Relaxed structures from a DFT study of these cases:
- interstitial H in PtSi (Pnma)
- off-center H on Si's site in PtSi (Pnma)
- off-center H on Pt's site in PtSi (Pnma)

They can include metastable forms and reference structures, such as a clean host or a free molecule. Learned potentials proposed many of the starting structures, and made any amorphous part.

A periodic cell (HPt96Si96), relaxed in PBEsol:
193
Lattice="-11.1608 10.8233 0 11.1608 10.8233 0 0 -10.8233 -11.8373" pbc="T T T"
Si -0.991 -8.15 -11.345
Si -0.984 -4.545 -11.342
Si 4.594 -4.542 -11.346
Si -6.557 -0.933 -11.334
Si -0.985 -0.938 -11.341
Si 4.596 -0.938 -11.347
Si -6.572 2.673 -11.344
Si -0.989 2.667 -11.341
Si 4.588 2.67 -11.336
Si -0.993 6.272 -11.34
Si 4.597 6.281 -11.331
Si -0.985 9.884 -11.339
Pt 2.77 -6.25 -10.705
Pt -2.814 -6.205 -10.683
Pt -2.805 -2.624 -10.695
Pt 2.778 -2.646 -10.703
Pt -8.391 0.971 -10.706
Pt -2.806 0.974 -10.699
Pt 2.775 0.964 -10.698
Pt 8.349 1.004 -10.707
Pt -2.808 4.58 -10.704
Pt 2.775 4.569 -10.693
Pt -2.808 8.204 -10.714
Pt 2.792 8.18 -10.689
Pt -0.02 -6.387 -10.019
Pt -5.591 -2.769 -10.006
Pt -0.014 -2.778 -10.016
Pt 5.568 -2.77 -10.02
Pt -5.597 0.841 -10.012
Pt -0.016 0.833 -10.014
Pt 5.563 0.833 -10.016
Pt -5.599 4.448 -10.019
Pt -0.015 4.44 -10.013
Pt 5.559 4.441 -10.006
Pt -0.015 8.04 -10.005
Pt -0.02 11.656 -10.018
Si -3.778 -4.452 -9.358
Si 1.802 -4.48 -9.379
Si -3.778 -0.857 -9.369
Si 1.811 -0.874 -9.378
Si 7.387 -0.852 -9.381
Si -9.361 2.738 -9.379
Si -3.782 2.747 -9.377
Si 1.805 2.734 -9.369
Si 7.381 2.758 -9.369
Si 1.808 6.343 -9.363
Si -3.776 6.358 -9.382
Si 1.803 9.956 -9.378
Si -1.804 -2.664 -8.382
Si 3.783 -2.681 -8.386
Si -7.388 0.93 -8.388
Si -1.805 0.943 -8.383
Si 3.78 0.927 -8.38
Si -7.385 4.535 -8.389
Si -1.806 4.549 -8.389
Si 3.776 4.534 -8.37
Si 9.356 4.551 -8.379
Si 3.782 8.144 -8.371
Si -1.809 8.155 -8.388
Si -1.805 11.764 -8.388
Pt 0.023 -0.979 -7.755
Pt 0.016 -4.582 -7.746
Pt -5.567 -0.964 -7.74
Pt 5.601 -0.966 -7.745
Pt -5.571 2.647 -7.746
Pt 0.013 2.639 -7.746
Pt 5.592 2.638 -7.74
Pt 0.017 6.242 -7.738
Pt -5.564 6.255 -7.748
Pt 5.596 6.251 -7.735
Pt 0.017 9.851 -7.745
Pt 0.015 13.459 -7.746
Pt 2.813 -0.851 -7.054
Pt -2.779 -0.82 -7.052
Pt -8.358 2.759 -7.06
Pt -2.784 2.786 -7.063
Pt 8.383 2.775 -7.056
Pt -8.354 6.363 -7.062
Pt -2.773 6.384 -7.062
Pt -2.772 9.989 -7.06
Pt 2.805 9.978 -7.056
Pt 2.803 2.755 -7.044
Pt 2.806 6.368 -7.047
Pt 8.387 6.394 -7.046
Si 0.998 -2.753 -6.419
Si -4.608 0.873 -6.418
Si 0.991 0.862 -6.43
Si 6.567 0.868 -6.414
Si -10.173 4.468 -6.417
Si -4.599 4.482 -6.42
Si 0.988 4.471 -6.413
Si 6.564 4.474 -6.413
Si -4.589 8.085 -6.419
Si 0.988 8.08 -6.414
Si 6.572 8.089 -6.407
Si 0.986 11.686 -6.419
Si -0.967 -0.988 -5.468
Si -6.573 2.667 -5.425
Si -0.995 2.682 -5.443
Si 4.589 2.662 -5.417
Si 10.175 6.247 -5.433
Si -6.567 6.278 -5.43
Si -0.986 6.276 -5.425
Si 4.593 6.272 -5.418
Si -6.562 9.884 -5.424
Si -0.986 9.879 -5.428
Si 4.59 9.878 -5.423
Si -0.988 13.48 -5.43
Pt -2.835 1.014 -4.784
Pt 2.754 0.952 -4.772
Pt -8.386 4.558 -4.785
Pt -2.81 4.591 -4.787
Pt 2.769 4.564 -4.777
Pt 8.35 4.58 -4.783
Pt -8.366 8.154 -4.791
Pt -2.802 8.186 -4.786
Pt 2.775 8.177 -4.781
Pt 8.367 8.212 -4.772
Pt -2.804 11.792 -4.786
Pt 2.77 11.782 -4.784
Pt 0.009 -2.847 -4.107
Pt -0.055 0.822 -4.129
Pt -5.604 4.446 -4.098
Pt -0.02 4.431 -4.094
Pt 5.56 4.436 -4.095
Pt -0.014 8.043 -4.095
Pt 5.569 8.042 -4.097
Pt -5.587 8.05 -4.098
Pt -0.016 11.646 -4.099
Pt 5.552 11.65 -4.096
Pt -5.595 11.656 -4.095
Pt -0.017 15.237 -4.099
Si -3.809 2.778 -3.456
Si 1.804 6.342 -3.454
Si -3.777 6.356 -3.452
Si 7.386 6.354 -3.459
Si 1.802 9.948 -3.455
Si -3.774 9.956 -3.457
Si -3.778 13.562 -3.457
Si 1.802 13.551 -3.454
Si 1.875 -0.905 -3.447
Si 1.792 2.732 -3.447
Si -9.344 6.325 -3.449
Si 7.386 9.973 -3.449
H -0.787 -0.361 -3.114
Si -1.93 1.078 -2.454
Si 3.776 4.543 -2.462
Si -1.804 4.58 -2.472
Si -7.365 8.14 -2.457
Si 3.778 8.148 -2.465
Si 9.358 8.14 -2.46
Si -1.801 8.162 -2.467
Si -7.379 11.77 -2.462
Si -1.804 11.76 -2.468
Si 3.772 11.754 -2.463
Si -1.81 15.362 -2.468
Si 3.778 15.359 -2.463
Pt 0.096 -1.128 -1.797
Pt -0.014 2.586 -1.831
Pt 0.019 6.232 -1.822
Pt 5.598 6.24 -1.826
Pt -5.564 6.251 -1.822
Pt 0.017 9.843 -1.822
Pt 5.592 9.841 -1.827
Pt -5.554 9.851 -1.822
Pt 0.014 13.441 -1.823
Pt -5.563 13.457 -1.822
Pt 5.583 13.454 -1.818
Pt 0.02 17.01 -1.821
Pt 2.799 2.781 -1.139
Pt -2.807 2.879 -1.107
Pt -2.774 6.409 -1.133
Pt 2.806 6.379 -1.138
Pt -8.325 9.997 -1.133
Pt -2.77 9.997 -1.136
Pt 2.804 9.984 -1.135
Pt 8.41 10.045 -1.145
Pt -2.776 13.596 -1.137
Pt 2.803 13.59 -1.133
Pt -2.775 17.208 -1.137
Pt 2.816 17.195 -1.13
Si 0.981 0.827 -0.507
Si 0.978 4.449 -0.502
Si -4.619 4.49 -0.478
Si -4.591 8.085 -0.488
Si 0.988 8.074 -0.494
Si 6.571 8.081 -0.504
Si -4.592 11.69 -0.493
Si 0.987 11.679 -0.492
Si 6.561 11.682 -0.496
Si -4.595 15.295 -0.497
Si 0.989 15.267 -0.485
Si 1.007 18.805 -0.446

A periodic cell (HPt96Si96), relaxed in PBEsol:
193
Lattice="-11.1608 10.8233 0 11.1608 10.8233 0 0 -10.8233 -11.8373" pbc="T T T"
Si -0.988 -8.12 -11.342
Si -0.99 -4.513 -11.341
Si 4.588 -4.51 -11.338
Si -6.566 -0.902 -11.333
Si -0.989 -0.902 -11.338
Si 4.579 -0.902 -11.326
Si -6.571 2.704 -11.336
Si -0.99 2.709 -11.341
Si 4.588 2.706 -11.338
Si -0.988 6.316 -11.342
Si 4.59 6.315 -11.336
Si -0.984 9.921 -11.342
Pt -2.806 -6.313 -10.7
Pt 2.774 -6.321 -10.703
Pt -2.805 -2.709 -10.7
Pt 2.778 -2.714 -10.704
Pt -8.382 0.9 -10.7
Pt -2.805 0.905 -10.7
Pt 2.778 0.91 -10.704
Pt 8.357 0.903 -10.703
Pt -2.806 4.509 -10.7
Pt 2.774 4.517 -10.703
Pt -2.803 8.117 -10.703
Pt 2.778 8.119 -10.7
Pt -0.017 -6.318 -10.018
Pt -5.595 -2.706 -10.005
Pt -0.01 -2.711 -10.022
Pt 5.568 -2.706 -10.011
Pt -5.595 0.902 -10.005
Pt -0.01 0.907 -10.022
Pt 5.568 0.902 -10.011
Pt -5.596 4.514 -10.015
Pt -0.017 4.514 -10.018
Pt 5.565 4.505 -10.015
Pt -0.012 8.118 -10.017
Pt -0.012 11.725 -10.017
Si -3.786 -4.513 -9.378
Si 1.8 -4.517 -9.38
Si -3.77 -0.902 -9.377
Si 1.828 -0.902 -9.395
Si 7.383 -0.902 -9.378
Si -9.361 2.702 -9.376
Si -3.786 2.709 -9.378
Si 1.8 2.713 -9.38
Si 7.381 2.704 -9.377
Si -3.78 6.315 -9.377
Si 1.799 6.318 -9.376
Si 1.804 9.921 -9.374
Si -1.791 -2.728 -8.39
Si 3.784 -2.71 -8.38
Si -7.379 0.899 -8.376
Si -1.791 0.924 -8.39
Si 3.784 0.906 -8.38
Si -7.385 4.506 -8.384
Si -1.802 4.516 -8.382
Si 3.775 4.513 -8.384
Si 9.358 4.503 -8.382
Si -1.799 8.12 -8.384
Si 3.782 8.121 -8.376
Si -1.799 11.722 -8.384
Pt 0.058 -0.902 -7.775
Pt 0.011 -4.515 -7.748
Pt -5.527 -0.902 -7.722
Pt 5.602 -0.902 -7.741
Pt -5.577 2.727 -7.747
Pt 0.011 2.711 -7.748
Pt 5.595 2.7 -7.741
Pt -5.566 6.32 -7.741
Pt 0.012 6.315 -7.744
Pt 5.584 6.293 -7.747
Pt 0.015 9.921 -7.744
Pt 0.012 13.527 -7.744
Pt -2.702 -0.902 -7.054
Pt 2.823 -0.902 -7.055
Pt -8.362 2.702 -7.054
Pt -2.786 2.718 -7.057
Pt 2.809 2.712 -7.056
Pt 8.385 2.698 -7.057
Pt -8.352 6.308 -7.056
Pt -2.776 6.322 -7.057
Pt 2.799 6.317 -7.054
Pt 8.375 6.301 -7.057
Pt -2.772 9.921 -7.057
Pt 2.808 9.921 -7.054
Si 1.02 -2.729 -6.437
Si -4.621 0.939 -6.419
Si 1.02 0.925 -6.437
Si 6.573 0.9 -6.415
Si -10.172 4.506 -6.418
Si -4.594 4.52 -6.415
Si 0.989 4.513 -6.418
Si 6.567 4.499 -6.415
Si -4.588 8.12 -6.415
Si 0.988 8.118 -6.418
Si 6.54 8.08 -6.419
Si 0.988 11.724 -6.418
Si -0.799 -0.902 -5.485
Si -6.58 2.707 -5.416
Si -0.994 2.712 -5.426
Si 4.593 2.707 -5.418
Si -6.568 6.312 -5.418
Si -0.99 6.315 -5.422
Si 4.581 6.313 -5.416
Si 10.167 6.308 -5.426
Si -6.563 9.921 -5.417
Si -0.989 9.921 -5.421
Si 4.59 9.921 -5.421
Si -0.99 13.527 -5.422
H -2.828 -0.902 -5.244
Pt 2.78 0.906 -4.78
Pt -2.835 0.974 -4.764
Pt -8.387 4.507 -4.782
Pt -2.805 4.53 -4.784
Pt 2.774 4.512 -4.782
Pt 8.355 4.489 -4.784
Pt 8.325 8.046 -4.764
Pt -8.38 8.114 -4.78
Pt -2.802 8.122 -4.782
Pt 2.771 8.118 -4.781
Pt -2.802 11.72 -4.782
Pt 2.771 11.725 -4.781
Pt -0.027 -2.705 -4.107
Pt -0.027 0.901 -4.107
Pt -5.597 4.505 -4.092
Pt -0.016 4.507 -4.099
Pt 5.563 4.515 -4.092
Pt -5.591 8.116 -4.093
Pt -0.016 8.117 -4.096
Pt 5.555 8.127 -4.089
Pt -5.591 11.727 -4.093
Pt -0.016 11.726 -4.096
Pt 5.555 11.716 -4.089
Pt -0.016 15.335 -4.099
Si 1.812 -0.902 -3.455
Si 1.802 2.706 -3.459
Si -9.359 6.313 -3.459
Si -3.781 6.323 -3.454
Si 1.797 6.313 -3.457
Si -3.779 9.921 -3.455
Si 1.795 9.921 -3.457
Si -3.781 13.52 -3.454
Si 1.797 13.53 -3.457
Si -3.791 2.745 -3.439
Si 7.37 6.275 -3.439
Si 7.34 9.921 -3.397
Si -1.798 0.9 -2.454
Si -1.799 4.51 -2.461
Si 3.776 4.506 -2.46
Si -7.377 8.117 -2.46
Si -1.8 8.118 -2.46
Si 3.767 8.115 -2.456
Si 9.363 8.119 -2.454
Si -7.377 11.725 -2.46
Si -1.8 11.725 -2.46
Si 3.767 11.727 -2.456
Si -1.799 15.332 -2.461
Si 3.776 15.336 -2.46
Pt 0.02 -0.902 -1.83
Pt 0.015 2.7 -1.83
Pt -5.566 6.313 -1.82
Pt 0.012 6.31 -1.825
Pt 5.587 6.314 -1.818
Pt -5.563 9.921 -1.82
Pt 0.009 9.921 -1.824
Pt 5.561 9.921 -1.797
Pt -5.566 13.529 -1.82
Pt 0.012 13.533 -1.825
Pt 5.587 13.528 -1.818
Pt 0.015 17.143 -1.83
Pt -2.777 2.707 -1.134
Pt 2.804 2.702 -1.136
Pt -2.776 6.314 -1.136
Pt 2.8 6.308 -1.135
Pt -8.35 9.921 -1.134
Pt -2.775 9.921 -1.133
Pt 2.788 9.921 -1.132
Pt 8.381 9.921 -1.129
Pt -2.776 13.529 -1.136
Pt 2.8 13.535 -1.135
Pt -2.777 17.136 -1.134
Pt 2.804 17.141 -1.136
Si 0.993 0.9 -0.5
Si -4.593 4.51 -0.496
Si 0.988 4.504 -0.501
Si -4.591 8.117 -0.494
Si 0.988 8.114 -0.502
Si 6.564 8.115 -0.491
Si -4.591 11.725 -0.494
Si 0.988 11.729 -0.502
Si 6.564 11.727 -0.491
Si -4.593 15.333 -0.496
Si 0.988 15.338 -0.501
Si 0.993 18.943 -0.5

A periodic cell (HPt96Si95), relaxed in PBEsol:
192
Lattice="-11.1608 10.8233 0 11.1608 10.8233 0 0 -10.8233 -11.8373" pbc="T T T"
Si 4.611 -4.513 -11.357
Si 4.609 -0.923 -11.356
Si -1.009 6.326 -11.383
Si -1.015 9.89 -11.37
Si -0.984 -8.138 -11.338
Si -0.991 -4.522 -11.339
Si -6.584 -0.914 -11.345
Si -0.99 -0.91 -11.339
Si -6.57 2.7 -11.342
Si -0.984 2.706 -11.337
Si 4.593 2.691 -11.342
Si 4.582 6.305 -11.344
Pt -2.805 -6.291 -10.709
Pt 2.778 -6.291 -10.699
Pt -2.808 -2.685 -10.708
Pt 2.783 -2.688 -10.699
Pt -8.394 0.923 -10.703
Pt -2.806 0.92 -10.711
Pt 2.778 0.914 -10.7
Pt 8.36 0.963 -10.65
Pt -2.797 4.491 -10.652
Pt 2.772 4.52 -10.703
Pt -2.798 8.138 -10.7
Pt 2.754 8.134 -10.711
Pt -0.013 -6.34 -10.017
Pt -5.603 -2.724 -10.023
Pt -0.017 -2.727 -10.015
Pt 5.577 -2.727 -10.027
Pt -5.602 0.88 -10.02
Pt -0.013 0.886 -10.016
Pt 5.564 0.874 -10.021
Pt -5.596 4.496 -10.02
Pt -0.015 4.519 -10.021
Pt 5.562 4.492 -10.019
Pt -0.019 8.096 -10.009
Pt -0.019 11.68 -10.022
Si -3.783 -4.5 -9.388
Si 1.795 -4.497 -9.373
Si -3.783 -0.889 -9.388
Si 1.797 -0.898 -9.373
Si 7.384 -0.888 -9.376
Si -9.362 2.717 -9.377
Si -3.787 2.694 -9.364
Si 1.795 2.712 -9.379
Si 7.374 2.74 -9.361
Si -3.778 6.318 -9.377
Si 1.791 6.322 -9.379
Si 1.79 9.928 -9.382
Si -1.804 -2.696 -8.379
Si 3.789 -2.695 -8.384
Si -7.384 0.915 -8.382
Si -1.796 0.925 -8.388
Si 3.782 0.906 -8.381
Si -7.379 4.527 -8.379
Si -1.794 4.519 -8.365
Si 3.779 4.517 -8.382
Si 9.365 4.506 -8.384
Si -1.803 8.126 -8.378
Si 3.774 8.127 -8.389
Si -1.795 11.735 -8.364
Pt 0.01 -4.528 -7.733
Pt -5.569 -0.924 -7.749
Pt 0.014 -0.932 -7.733
Pt 5.596 -0.923 -7.743
Pt -5.569 2.679 -7.739
Pt 0.016 2.69 -7.741
Pt 5.589 2.691 -7.74
Pt -5.566 6.294 -7.743
Pt 0.013 6.295 -7.733
Pt 5.591 6.298 -7.75
Pt 0.013 9.899 -7.734
Pt 0.015 13.503 -7.744
Pt -2.776 -0.861 -7.084
Pt 2.802 -0.882 -7.056
Pt -8.354 2.734 -7.054
Pt 2.806 2.72 -7.057
Pt -8.363 6.342 -7.055
Pt 2.807 6.33 -7.058
Pt 8.383 6.313 -7.082
Pt 2.807 9.941 -7.058
Pt -2.777 2.725 -7.046
Pt 8.38 2.723 -7.044
Pt -2.777 6.334 -7.047
Pt -2.776 9.938 -7.046
Si 0.961 -2.724 -6.385
Si -4.589 0.883 -6.412
Si 0.982 0.884 -6.414
Si 6.569 0.893 -6.417
Si -10.182 4.504 -6.413
Si -4.591 4.497 -6.417
Si 0.992 4.499 -6.415
Si 6.569 4.508 -6.413
Si -4.59 8.106 -6.415
Si 0.994 8.107 -6.413
Si 6.58 8.107 -6.43
Si 0.993 11.715 -6.416
Si -1.03 -0.935 -5.397
Si -6.569 2.682 -5.413
Si -0.993 2.688 -5.415
Si 4.59 2.704 -5.414
Si -6.578 6.301 -5.419
Si -0.991 6.304 -5.414
Si 4.599 6.306 -5.424
Si 10.12 6.33 -5.386
Si -6.576 9.91 -5.419
Si -0.99 9.912 -5.414
Si 4.6 9.903 -5.424
Si -0.994 13.527 -5.417
Pt -2.803 0.907 -4.776
Pt 2.775 0.923 -4.783
Pt -8.392 4.54 -4.782
Pt -2.808 4.52 -4.776
Pt 2.777 4.526 -4.782
Pt 8.345 4.539 -4.775
Pt -8.397 8.144 -4.778
Pt -2.806 8.136 -4.776
Pt 2.783 8.136 -4.785
Pt 8.337 8.135 -4.839
Pt 2.78 11.747 -4.783
Pt -2.809 11.752 -4.775
Pt -0.056 -2.734 -4.086
Pt -0.017 0.871 -4.096
Pt -5.599 4.483 -4.097
Pt -0.015 4.488 -4.095
Pt 5.573 4.5 -4.103
Pt -5.599 8.095 -4.097
Pt -0.01 8.099 -4.093
Pt 5.576 8.094 -4.111
Pt -5.598 11.709 -4.096
Pt -0.016 11.711 -4.096
Pt 5.584 11.686 -4.101
Pt -0.026 15.325 -4.103
Si 1.788 -0.892 -3.457
Si -3.777 2.7 -3.456
Si 1.798 2.714 -3.458
Si -9.389 6.334 -3.458
Si -3.782 6.319 -3.458
Si 1.805 6.324 -3.458
Si -3.782 9.934 -3.457
Si 1.805 9.931 -3.459
Si 1.8 13.542 -3.462
Si -3.779 13.553 -3.454
Si 7.503 6.411 -3.396
Si 7.483 9.855 -3.403
H 10.205 8.615 -2.657
Si -1.797 0.874 -2.453
Si -1.8 4.513 -2.458
Si 3.795 4.523 -2.463
Si -7.386 8.127 -2.464
Si -1.798 8.129 -2.46
Si 3.801 8.124 -2.468
Si -7.384 11.734 -2.462
Si -1.798 11.746 -2.458
Si 3.797 11.726 -2.468
Si 3.773 15.343 -2.466
Si -1.807 15.393 -2.457
Pt -0.005 -0.927 -1.811
Pt 0.013 2.689 -1.823
Pt -5.567 6.288 -1.825
Pt 0.021 6.295 -1.821
Pt 5.601 6.301 -1.844
Pt -5.569 9.903 -1.825
Pt 0.022 9.904 -1.822
Pt 5.595 9.893 -1.842
Pt -5.563 13.522 -1.823
Pt 0.019 13.514 -1.823
Pt 5.601 13.496 -1.825
Pt 0.004 17.064 -1.81
Pt -2.771 2.714 -1.136
Pt 2.804 2.727 -1.14
Pt -2.773 6.332 -1.142
Pt 2.815 6.335 -1.139
Pt -8.368 9.939 -1.144
Pt -2.772 9.946 -1.143
Pt 2.813 9.935 -1.14
Pt 8.328 10.01 -1.095
Pt 2.811 13.538 -1.14
Pt -2.768 13.566 -1.139
Pt -2.829 17.098 -1.097
Pt 2.801 17.153 -1.141
Si 0.982 0.884 -0.505
Si -4.59 4.492 -0.504
Si 0.996 4.5 -0.5
Si -4.594 8.107 -0.503
Si 0.997 8.108 -0.497
Si 6.639 8.109 -0.548
Si -4.592 11.72 -0.504
Si 0.996 11.717 -0.502
Si 6.595 11.706 -0.499
Si -4.561 15.336 -0.502
Si 0.995 15.321 -0.501
Si 0.951 18.907 -0.513

A periodic cell (HPt95Si96), relaxed in PBEsol:
192
Lattice="-11.1608 10.8233 0 11.1608 10.8233 0 0 -10.8233 -11.8373" pbc="T T T"
Si -1.008 9.924 -11.359
Si -0.993 -8.112 -11.347
Si -0.987 -4.499 -11.343
Si 4.598 -4.487 -11.349
Si -6.577 -0.891 -11.347
Si -0.985 -0.88 -11.342
Si 4.601 -0.89 -11.34
Si -6.574 2.718 -11.343
Si -0.987 2.732 -11.334
Si 4.595 2.724 -11.343
Si -0.966 6.349 -11.337
Si 4.587 6.332 -11.345
Pt -2.804 -6.361 -10.72
Pt 2.771 -6.354 -10.705
Pt 2.774 -2.75 -10.698
Pt -2.801 -2.747 -10.701
Pt -2.808 0.847 -10.71
Pt 8.355 0.843 -10.704
Pt -8.396 0.863 -10.704
Pt 2.781 0.857 -10.705
Pt 2.779 4.469 -10.703
Pt -2.802 8.051 -10.669
Pt 2.771 8.08 -10.702
Pt -2.814 4.4 -10.637
Pt -0.015 -6.293 -10.02
Pt -5.587 -2.675 -10.025
Pt -0.016 -2.673 -10.019
Pt 5.561 -2.67 -10.011
Pt -5.603 0.927 -10.019
Pt -0.007 0.948 -10.02
Pt 5.569 0.938 -10.019
Pt -5.607 4.552 -10.025
Pt -0.009 4.57 -10.019
Pt 5.571 4.55 -10.018
Pt -0.009 8.17 -10.011
Pt -0.025 11.745 -10.021
Si -3.775 -4.534 -9.381
Si 1.79 -4.534 -9.374
Si -3.779 -0.927 -9.376
Si 1.801 -0.923 -9.376
Si 7.387 -0.932 -9.37
Si -3.789 2.643 -9.354
Si -9.37 2.682 -9.38
Si 1.806 2.687 -9.38
Si 7.381 2.686 -9.383
Si -3.775 6.266 -9.361
Si 1.81 6.296 -9.37
Si 1.802 9.901 -9.37
Si -1.798 -2.697 -8.375
Si 3.777 -2.716 -8.373
Si -7.376 0.889 -8.378
Si -1.792 0.91 -8.389
Si 3.785 0.891 -8.381
Si -7.387 4.507 -8.381
Si -1.794 4.5 -8.363
Si 3.797 4.511 -8.377
Si 9.361 4.517 -8.39
Si -1.797 8.12 -8.365
Si 3.802 8.112 -8.374
Si -1.805 11.741 -8.37
Pt 0.006 -0.87 -7.754
Pt -0.002 -4.484 -7.745
Pt -5.559 -0.911 -7.736
Pt 5.602 -0.867 -7.739
Pt -5.579 2.728 -7.743
Pt 0.023 2.75 -7.744
Pt 5.6 2.743 -7.741
Pt -5.569 6.341 -7.741
Pt 0.022 6.358 -7.737
Pt 5.612 6.378 -7.731
Pt 0.013 9.949 -7.733
Pt 0.011 13.547 -7.741
Pt -2.783 -0.917 -7.061
Pt 2.801 -0.919 -7.055
Pt -8.364 2.691 -7.061
Pt 2.81 2.687 -7.061
Pt -8.37 6.294 -7.053
Pt 2.822 6.298 -7.051
Pt 8.376 6.344 -7.064
Pt 2.812 9.902 -7.054
Pt -2.78 2.684 -7.042
Pt 8.381 2.741 -7.038
Pt -2.771 6.303 -7.042
Pt -2.773 9.929 -7.042
Si 0.963 -2.687 -6.418
Si -4.6 0.903 -6.425
Si 0.975 0.917 -6.412
Si 6.575 0.93 -6.414
Si -10.2 4.535 -6.405
Si -4.591 4.524 -6.42
Si 0.997 4.539 -6.417
Si 6.572 4.551 -6.411
Si -4.592 8.136 -6.415
Si 1.012 8.14 -6.407
Si 0.986 11.742 -6.411
Si 6.775 8.137 -6.309
Si -1.01 -0.882 -5.429
Si -6.584 2.73 -5.424
Si -0.994 2.723 -5.421
Si 4.59 2.715 -5.423
Si -6.583 6.328 -5.42
Si -0.983 6.335 -5.415
Si 4.625 6.326 -5.426
Si 10.122 6.349 -5.396
Si -6.576 9.939 -5.42
Si -0.988 9.942 -5.412
Si 4.615 9.932 -5.431
Si -1.009 13.556 -5.412
Pt -2.82 0.869 -4.788
Pt 2.776 0.884 -4.789
Pt -8.391 4.498 -4.787
Pt -2.811 4.494 -4.777
Pt 2.779 4.499 -4.787
Pt 8.337 4.653 -4.753
Pt -8.421 8.102 -4.775
Pt -2.806 8.115 -4.779
Pt 2.822 8.103 -4.774
Pt 2.771 11.707 -4.787
Pt -2.809 11.755 -4.772
Pt -0.079 -2.679 -4.131
Pt -0.025 0.94 -4.098
Pt -5.596 4.534 -4.098
Pt -0.018 4.534 -4.096
Pt 5.562 4.497 -4.101
Pt -5.614 8.141 -4.101
Pt 0.003 8.147 -4.095
Pt 5.65 8.138 -4.137
Pt -5.592 11.748 -4.096
Pt -0.021 11.758 -4.089
Pt 5.553 11.778 -4.098
Pt -0.029 15.342 -4.094
H 8.489 8.936 -4.012
Si 1.778 -0.902 -3.462
Si -3.778 2.687 -3.464
Si 1.801 2.702 -3.465
Si -9.382 6.304 -3.457
Si -3.782 6.313 -3.462
Si 1.81 6.31 -3.461
Si 7.442 6.517 -3.463
Si -3.78 9.928 -3.463
Si 1.81 9.912 -3.456
Si 7.356 9.879 -3.509
Si 1.798 13.523 -3.46
Si -3.772 13.589 -3.465
Si 9.215 7.999 -2.645
Si -1.833 0.835 -2.47
Si -1.803 4.478 -2.462
Si 3.787 4.487 -2.465
Si -7.393 8.097 -2.463
Si -1.795 8.096 -2.467
Si 3.814 8.087 -2.472
Si -7.386 11.696 -2.468
Si -1.804 11.709 -2.458
Si 3.781 11.696 -2.462
Si 3.772 15.316 -2.468
Si -1.815 15.325 -2.443
Pt -0.012 -0.862 -1.835
Pt 0.017 2.735 -1.824
Pt -5.567 6.344 -1.827
Pt 0.024 6.342 -1.826
Pt 5.624 6.335 -1.84
Pt -5.565 9.949 -1.826
Pt 5.615 9.945 -1.823
Pt 0.02 9.957 -1.824
Pt -5.564 13.559 -1.82
Pt 0.017 13.57 -1.814
Pt 5.596 13.559 -1.823
Pt -0.016 17.182 -1.837
Pt 8.38 9.795 -1.156
Pt -2.771 2.64 -1.148
Pt 2.804 2.665 -1.144
Pt -2.771 6.273 -1.144
Pt 2.824 6.277 -1.141
Pt -8.37 9.882 -1.139
Pt -2.771 9.879 -1.143
Pt 2.824 9.865 -1.139
Pt -2.776 13.478 -1.132
Pt 2.809 13.484 -1.142
Pt 2.792 17.095 -1.139
Pt -2.78 17.018 -1.016
Si 0.98 0.904 -0.506
Si -4.59 4.524 -0.506
Si 0.992 4.52 -0.505
Si -4.587 8.13 -0.504
Si 0.998 8.132 -0.505
Si 6.586 8.106 -0.488
Si -4.593 11.736 -0.503
Si 0.997 11.743 -0.501
Si 6.585 11.73 -0.507
Si -4.575 15.342 -0.496
Si 0.988 15.367 -0.504
Si 0.972 18.962 -0.51
